Relaxed structures from a DFT study of a 4-layer stack of WS2 in AbA BcB CbC BaB stacking; sites lettered from the bottom, anions in capitals

They can include metastable forms, forms that only their symmetry keeps from distorting, and reference structures, such as a clean host or a free molecule. Many lattices were held, and may come from another functional.

A free-standing sheet (8 S and 4 W atoms), relaxed in r2SCAN+rVV10:
12
Lattice="2.7482 -1.5867 0 2.7482 1.5867 0 0 0 37" pbc="T T F"
S 0 0 7.547
W 1.832 0 9.112
S 0 0 10.677
S 1.832 0 13.806
W 3.664 0 15.37
S 1.832 0 16.936
S 3.664 0 20.064
W 1.832 0 21.629
S 3.664 0 23.194
S 1.832 0 26.324
W 0 0 27.888
S 1.832 0 29.453

A free-standing sheet (8 S and 4 W atoms), relaxed in rev-vdW-DF2:
12
Lattice="2.7455 -1.5851 0 2.7455 1.5851 0 0 0 37" pbc="T T F"
S 0 0 7.604
W 1.83 0 9.182
S 0 0 10.762
S 1.83 0 13.813
W 3.661 0 15.392
S 1.83 0 16.972
S 3.661 0 20.027
W 1.83 0 21.607
S 3.661 0 23.187
S 1.83 0 26.239
W 0 0 27.817
S 1.83 0 29.396

A free-standing sheet (8 S and 4 W atoms), relaxed in optB86b-vdW:
12
Lattice="2.7439 -1.5842 0 2.7439 1.5842 0 0 0 37" pbc="T T F"
S 0 0 7.579
W 1.829 0 9.158
S 0 0 10.738
S 1.829 0 13.804
W 3.659 0 15.383
S 1.829 0 16.964
S 3.659 0 20.036
W 1.829 0 21.616
S 3.659 0 23.196
S 1.829 0 26.263
W 0 0 27.843
S 1.829 0 29.422

A free-standing sheet (8 S and 4 W atoms), relaxed in LDA:
12
Lattice="2.7114 -1.5654 0 2.7114 1.5654 0 0 0 37" pbc="T T F"
S 0 0 7.826
W 1.808 0 9.39
S 0 0 10.957
S 1.808 0 13.894
W 3.615 0 15.459
S 1.808 0 17.026
S 3.615 0 19.973
W 1.808 0 21.539
S 3.615 0 23.106
S 1.808 0 26.044
W 0 0 27.61
S 1.808 0 29.175
